Relaxed point defects in Sb2Li3Na3 (P3m1)

Each is one defect in a periodic cell, named by the atoms that it adds and removes. Nearby atoms may have rearranged, and its site needn't be the most stable one. Unless it was free, the lattice is the bulk crystal's, which may come from another functional.

One interstitial H atom (HLi18Na18Sb12, charge +1), loosely relaxed in HSE06:
49
Lattice="-9.7799 0 0 -2.445 -4.2348 -9.291 2.445 -12.7045 0" pbc="T T T"
Sb -9.765 -14.043 -9.27
Li -4.888 -8.466 -9.251
Li -2.444 -4.343 -9.268
Li -7.332 -4.247 -9.261
Sb -4.878 -14.114 -9.236
Li -7.259 -12.665 -9.165
Li -2.519 -12.669 -9.153
Sb -7.331 -9.879 -9.25
Sb -2.422 -9.893 -9.248
Li -9.779 -8.427 -9.19
Sb -9.77 -5.63 -9.242
Sb -4.875 -5.645 -9.238
H 0.068 -15.301 -8.041
Na -4.874 -11.247 -7.766
Na -2.438 -7.076 -7.778
Na -7.313 -7.042 -7.764
Na -7.215 -15.577 -7.739
Na -2.547 -15.581 -7.743
Na -9.763 -11.205 -7.74
Li -4.87 -14.076 -6.16
Li -7.304 -9.878 -6.211
Li -2.451 -9.885 -6.174
Li -9.797 -5.673 -6.186
Li -4.85 -5.676 -6.185
Li 0.002 -14.103 -5.99
Li -7.318 -12.717 -4.909
Li -2.444 -12.708 -4.875
Li -9.777 -8.489 -4.92
Li -4.879 -8.479 -4.909
Li -7.324 -4.246 -4.92
Li -2.435 -4.249 -4.931
Sb -4.893 -11.294 -4.77
Sb -0.008 -11.316 -4.759
Sb -7.344 -7.078 -4.754
Sb -2.45 -7.065 -4.788
Sb -9.796 -2.821 -4.77
Sb -4.882 -2.817 -4.769
Na -7.34 -9.923 -3.283
Na -4.902 -14.133 -3.198
Na -2.453 -9.854 -3.211
Na -4.851 -5.64 -3.22
Na -0.048 -5.647 -3.227
Na -2.438 -1.439 -3.136
Na -4.826 -11.317 -1.582
Na -0.057 -11.314 -1.58
Na -2.44 -7.058 -1.56
Na -7.339 -6.805 -1.617
Na -9.763 -2.864 -1.561
Na -4.898 -2.833 -1.553
